Relaxed structures from a DFT study of one Ag atom on free-standing pristine graphene

They can include metastable forms and reference structures, such as a clean host or a free molecule. Learned potentials proposed many of the starting structures, and made any amorphous part.

A slab (AgC72, net moment 1 μB), relaxed in r2SCAN+rVV10:
73
Lattice="14.7285 0 0 -7.3642 12.7552 0 0 0 14" pbc="T T F"
C 1.21 0.722 5.626
C 3.665 0.719 5.631
C 6.12 0.718 5.64
C 8.574 0.718 5.645
C 11.029 0.718 5.64
C 13.483 0.719 5.631
C -0.019 1.429 5.625
C 2.438 1.429 5.625
C 4.892 1.427 5.635
C 7.346 1.427 5.642
C 9.801 1.427 5.642
C 12.256 1.427 5.635
C -0.018 2.845 5.622
C 2.437 2.845 5.622
C 4.892 2.845 5.629
C 7.347 2.844 5.635
C 9.801 2.844 5.635
C 12.256 2.845 5.629
C -1.245 3.553 5.623
C 1.21 3.553 5.619
C 3.665 3.553 5.622
C 6.119 3.553 5.628
C 8.574 3.553 5.631
C 11.029 3.553 5.628
C -1.245 4.97 5.618
C 1.21 4.971 5.617
C 3.665 4.97 5.617
C 6.119 4.97 5.62
C 8.574 4.97 5.621
C 11.029 4.97 5.62
C -2.473 5.679 5.617
C -0.018 5.679 5.616
C 2.437 5.679 5.616
C 4.892 5.679 5.616
C 7.346 5.679 5.617
C 9.801 5.679 5.617
C -2.472 7.096 5.615
C -0.018 7.096 5.618
C 2.437 7.096 5.618
C 4.892 7.096 5.615
C 7.347 7.096 5.613
C 9.802 7.096 5.613
C -3.7 7.804 5.614
C -1.245 7.805 5.619
C 1.21 7.805 5.621
C 3.664 7.805 5.619
C 6.119 7.804 5.614
C 8.574 7.805 5.613
C -3.699 9.221 5.617
C -1.245 9.222 5.625
C 1.21 9.222 5.629
C 3.664 9.222 5.625
C 6.119 9.221 5.617
C 8.574 9.221 5.615
C -4.926 9.929 5.616
C -2.472 9.931 5.625
C -0.018 9.931 5.632
C 2.437 9.931 5.632
C 4.891 9.93 5.625
C 7.346 9.929 5.616
C -4.924 11.346 5.624
C -2.471 11.348 5.63
C -0.017 11.348 5.64
C 2.437 11.348 5.64
C 4.891 11.348 5.63
C 7.343 11.346 5.623
C -6.155 12.057 5.637
C -3.698 12.057 5.627
C -1.245 12.057 5.638
C 1.21 12.057 5.644
C 3.664 12.057 5.639
C 6.117 12.057 5.627
Ag -6.166 12.042 8.387

A slab (AgC72, net moment 1 μB), relaxed in r2SCAN+rVV10:
73
Lattice="14.7285 0 0 -7.3642 12.7552 0 0 0 14" pbc="T T F"
C 1.226 0.71 5.618
C 3.68 0.709 5.62
C 6.135 0.709 5.621
C 8.589 0.709 5.62
C 11.044 0.71 5.618
C 13.499 0.713 5.617
C -0.001 1.419 5.616
C 2.453 1.418 5.62
C 4.907 1.418 5.621
C 7.362 1.418 5.621
C 9.817 1.418 5.62
C 12.271 1.419 5.616
C -0.002 2.836 5.618
C 2.453 2.835 5.621
C 4.908 2.835 5.622
C 7.362 2.835 5.622
C 9.817 2.835 5.62
C 12.272 2.836 5.617
C -1.229 3.544 5.619
C 1.226 3.544 5.62
C 3.68 3.544 5.622
C 6.135 3.544 5.623
C 8.589 3.544 5.622
C 11.044 3.544 5.62
C -1.229 4.961 5.621
C 1.226 4.961 5.622
C 3.68 4.961 5.623
C 6.135 4.961 5.623
C 8.59 4.961 5.622
C 11.044 4.961 5.621
C -2.457 5.67 5.621
C -0.002 5.67 5.622
C 2.453 5.67 5.623
C 4.907 5.67 5.623
C 7.362 5.67 5.623
C 9.817 5.67 5.622
C -2.457 7.087 5.622
C -0.002 7.087 5.622
C 2.453 7.087 5.623
C 4.907 7.087 5.623
C 7.362 7.087 5.622
C 9.817 7.087 5.622
C -3.684 7.796 5.621
C -1.23 7.796 5.622
C 1.225 7.795 5.622
C 3.68 7.795 5.622
C 6.135 7.795 5.622
C 8.59 7.795 5.621
C -3.684 9.213 5.621
C -1.229 9.213 5.622
C 1.225 9.213 5.621
C 3.68 9.212 5.62
C 6.135 9.212 5.62
C 8.59 9.212 5.619
C -4.911 9.921 5.619
C -2.457 9.921 5.621
C -0.002 9.921 5.621
C 2.452 9.921 5.62
C 4.907 9.92 5.618
C 7.363 9.92 5.617
C -4.911 11.338 5.618
C -2.456 11.339 5.62
C -0.002 11.339 5.62
C 2.452 11.338 5.618
C 4.904 11.337 5.618
C 7.365 11.337 5.618
C -6.137 12.047 5.616
C -3.684 12.047 5.619
C -1.23 12.047 5.621
C 1.225 12.047 5.619
C 3.678 12.047 5.616
C 6.135 12.047 5.629
Ag 6.162 12.077 8.384

A slab (AgC72, net moment 1 μB), relaxed in r2SCAN+rVV10:
73
Lattice="14.7285 0 0 -7.3642 12.7552 0 0 0 14" pbc="T T F"
C 1.239 0.702 5.616
C 3.691 0.704 5.619
C 6.145 0.704 5.626
C 8.6 0.704 5.628
C 11.054 0.704 5.623
C 13.506 0.702 5.618
C 0.008 1.413 5.628
C 2.464 1.413 5.615
C 4.918 1.413 5.623
C 7.372 1.413 5.628
C 9.826 1.413 5.627
C 12.28 1.413 5.619
C 0.008 2.833 5.618
C 2.463 2.83 5.618
C 4.918 2.83 5.623
C 7.372 2.83 5.628
C 9.827 2.83 5.629
C 12.281 2.83 5.623
C -1.22 3.54 5.62
C 1.236 3.54 5.617
C 3.69 3.539 5.621
C 6.145 3.539 5.626
C 8.599 3.539 5.629
C 11.054 3.539 5.628
C -1.219 4.957 5.624
C 1.236 4.957 5.621
C 3.69 4.956 5.622
C 6.145 4.956 5.626
C 8.6 4.956 5.63
C 11.054 4.956 5.63
C -2.447 5.665 5.628
C 0.008 5.665 5.624
C 2.463 5.665 5.622
C 4.917 5.665 5.624
C 7.372 5.665 5.628
C 9.827 5.665 5.63
C -2.447 7.082 5.63
C 0.008 7.082 5.628
C 2.463 7.082 5.625
C 4.918 7.082 5.624
C 7.372 7.082 5.626
C 9.827 7.082 5.629
C -3.674 7.79 5.63
C -1.219 7.79 5.63
C 1.235 7.79 5.627
C 3.69 7.79 5.624
C 6.145 7.79 5.624
C 8.6 7.79 5.627
C -3.674 9.207 5.628
C -1.219 9.208 5.63
C 1.236 9.208 5.628
C 3.69 9.207 5.624
C 6.145 9.207 5.622
C 8.6 9.207 5.624
C -4.901 9.916 5.624
C -2.447 9.916 5.628
C 0.008 9.916 5.63
C 2.463 9.916 5.626
C 4.917 9.916 5.621
C 7.372 9.916 5.621
C -4.901 11.333 5.619
C -2.446 11.333 5.626
C 0.008 11.333 5.629
C 2.463 11.333 5.627
C 4.917 11.333 5.619
C 7.372 11.333 5.618
C -6.128 12.041 5.615
C -3.674 12.042 5.621
C -1.219 12.042 5.628
C 1.235 12.042 5.628
C 3.69 12.042 5.623
C 6.144 12.041 5.616
Ag -0.058 1.397 8.385

A slab (AgC72, net moment 1 μB), relaxed in r2SCAN+rVV10:
73
Lattice="14.7285 0 0 -7.3642 12.7552 0 0 0 14" pbc="T T F"
Ag -4.957 11.367 5.616
C 1.208 0.729 8.384
C 3.665 0.729 8.383
C 6.119 0.728 8.377
C 8.573 0.728 8.373
C 11.028 0.728 8.374
C 13.482 0.728 8.379
C -0.019 1.437 8.381
C 2.436 1.437 8.381
C 4.892 1.437 8.379
C 7.346 1.436 8.374
C 9.801 1.436 8.373
C 12.255 1.436 8.376
C -0.018 2.854 8.377
C 2.437 2.854 8.377
C 4.892 2.854 8.376
C 7.346 2.853 8.373
C 9.801 2.853 8.372
C 12.255 2.853 8.374
C -1.246 3.562 8.374
C 1.209 3.562 8.375
C 3.664 3.562 8.375
C 6.119 3.562 8.374
C 8.573 3.562 8.372
C 11.028 3.562 8.372
C -1.246 4.979 8.372
C 1.209 4.979 8.372
C 3.664 4.979 8.373
C 6.119 4.979 8.373
C 8.573 4.979 8.373
C 11.028 4.979 8.372
C -2.473 5.688 8.372
C -0.018 5.688 8.372
C 2.436 5.688 8.371
C 4.891 5.688 8.372
C 7.346 5.688 8.373
C 9.801 5.688 8.373
C -2.473 7.105 8.374
C -0.018 7.105 8.371
C 2.437 7.105 8.37
C 4.891 7.105 8.373
C 7.346 7.105 8.376
C 9.801 7.105 8.376
C -3.7 7.813 8.377
C -1.246 7.814 8.372
C 1.209 7.814 8.37
C 3.664 7.814 8.371
C 6.118 7.814 8.375
C 8.573 7.813 8.378
C -3.699 9.23 8.381
C -1.245 9.231 8.374
C 1.209 9.231 8.371
C 3.664 9.231 8.373
C 6.118 9.231 8.377
C 8.573 9.23 8.382
C -4.928 9.936 8.382
C -2.473 9.939 8.378
C -0.018 9.94 8.373
C 2.436 9.94 8.372
C 4.891 9.94 8.375
C 7.345 9.939 8.38
C -4.928 11.357 8.371
C -2.471 11.357 8.381
C -0.018 11.357 8.375
C 2.437 11.357 8.373
C 4.891 11.357 8.377
C 7.344 11.357 8.384
C -6.158 12.067 8.383
C -3.697 12.067 8.382
C -1.245 12.066 8.378
C 1.209 12.066 8.373
C 3.663 12.066 8.375
C 6.118 12.066 8.381

A slab (AgC72, net moment 1 μB), relaxed in r2SCAN+rVV10:
73
Lattice="14.7285 0 0 -7.3642 12.7552 0 0 0 14" pbc="T T F"
Ag -6.123 12.039 5.616
C 1.212 0.722 8.382
C 3.668 0.718 8.381
C 6.122 0.718 8.377
C 8.577 0.718 8.374
C 11.031 0.718 8.375
C 13.486 0.718 8.379
C -0.016 1.428 8.382
C 2.44 1.428 8.383
C 4.895 1.427 8.378
C 7.349 1.427 8.375
C 9.804 1.427 8.373
C 12.258 1.427 8.375
C -0.015 2.845 8.379
C 2.44 2.845 8.381
C 4.895 2.844 8.377
C 7.349 2.844 8.374
C 9.804 2.844 8.372
C 12.259 2.844 8.374
C -1.243 3.553 8.376
C 1.212 3.553 8.379
C 3.667 3.553 8.379
C 6.122 3.553 8.375
C 8.576 3.552 8.373
C 11.031 3.552 8.373
C -1.242 4.97 8.375
C 1.212 4.97 8.377
C 3.667 4.97 8.377
C 6.122 4.97 8.375
C 8.577 4.97 8.373
C 11.031 4.97 8.373
C -2.47 5.678 8.374
C -0.015 5.678 8.376
C 2.44 5.678 8.377
C 4.894 5.678 8.376
C 7.349 5.678 8.375
C 9.804 5.678 8.374
C -2.47 7.095 8.376
C -0.015 7.096 8.375
C 2.44 7.096 8.376
C 4.894 7.095 8.377
C 7.349 7.095 8.377
C 9.804 7.095 8.376
C -3.697 7.804 8.378
C -1.243 7.804 8.376
C 1.212 7.804 8.376
C 3.667 7.804 8.377
C 6.121 7.804 8.378
C 8.576 7.804 8.377
C -3.696 9.221 8.381
C -1.242 9.221 8.377
C 1.212 9.221 8.376
C 3.667 9.221 8.377
C 6.121 9.221 8.381
C 8.577 9.221 8.381
C -4.924 9.929 8.383
C -2.47 9.93 8.38
C -0.015 9.93 8.376
C 2.439 9.93 8.376
C 4.894 9.93 8.379
C 7.348 9.929 8.383
C -4.921 11.345 8.383
C -2.469 11.347 8.381
C -0.015 11.347 8.376
C 2.44 11.347 8.375
C 4.894 11.347 8.379
C 7.346 11.345 8.382
C -6.152 12.056 8.371
C -3.696 12.056 8.384
C -1.242 12.056 8.378
C 1.212 12.056 8.375
C 3.666 12.056 8.376
C 6.12 12.056 8.382

A slab (C72), relaxed in r2SCAN+rVV10:
72
Lattice="14.7285 0 0 -7.3642 12.7552 0 0 0 14" pbc="T T F"
C 1.21 0.718 6.997
C 3.664 0.718 7.004
C 6.119 0.718 7.02
C 8.574 0.718 7.027
C 11.029 0.718 7.02
C 13.484 0.718 7.005
C -0.018 1.427 6.998
C 2.437 1.427 6.998
C 4.892 1.427 7.01
C 7.346 1.427 7.022
C 9.801 1.427 7.022
C 12.256 1.427 7.01
C -0.018 2.844 6.992
C 2.437 2.844 6.992
C 4.892 2.844 7.001
C 7.347 2.844 7.011
C 9.801 2.844 7.011
C 12.256 2.844 7.001
C -1.245 3.553 6.991
C 1.21 3.553 6.986
C 3.664 3.553 6.991
C 6.119 3.553 7
C 8.574 3.553 7.004
C 11.029 3.553 7
C -1.245 4.97 6.982
C 1.21 4.97 6.981
C 3.665 4.97 6.982
C 6.119 4.97 6.986
C 8.574 4.97 6.988
C 11.029 4.97 6.986
C -2.473 5.679 6.98
C -0.018 5.679 6.979
C 2.437 5.679 6.979
C 4.892 5.679 6.98
C 7.346 5.679 6.981
C 9.801 5.679 6.981
C -2.472 7.096 6.978
C -0.018 7.096 6.982
C 2.437 7.096 6.982
C 4.892 7.096 6.978
C 7.347 7.096 6.974
C 9.801 7.096 6.974
C -3.7 7.805 6.976
C -1.245 7.805 6.983
C 1.21 7.805 6.987
C 3.664 7.805 6.984
C 6.119 7.805 6.976
C 8.574 7.805 6.973
C -3.7 9.222 6.983
C -1.245 9.222 6.995
C 1.21 9.222 7
C 3.665 9.222 6.995
C 6.119 9.222 6.983
C 8.574 9.222 6.977
C -4.927 9.931 6.983
C -2.473 9.931 6.995
C -0.018 9.931 7.006
C 2.437 9.931 7.006
C 4.892 9.931 6.995
C 7.346 9.931 6.983
C -4.927 11.348 6.992
C -2.472 11.348 7.006
C -0.018 11.348 7.019
C 2.437 11.348 7.019
C 4.892 11.348 7.006
C 7.347 11.348 6.992
C -6.155 12.057 6.994
C -3.7 12.057 7.002
C -1.245 12.057 7.018
C 1.21 12.057 7.026
C 3.664 12.057 7.018
C 6.119 12.057 7.002
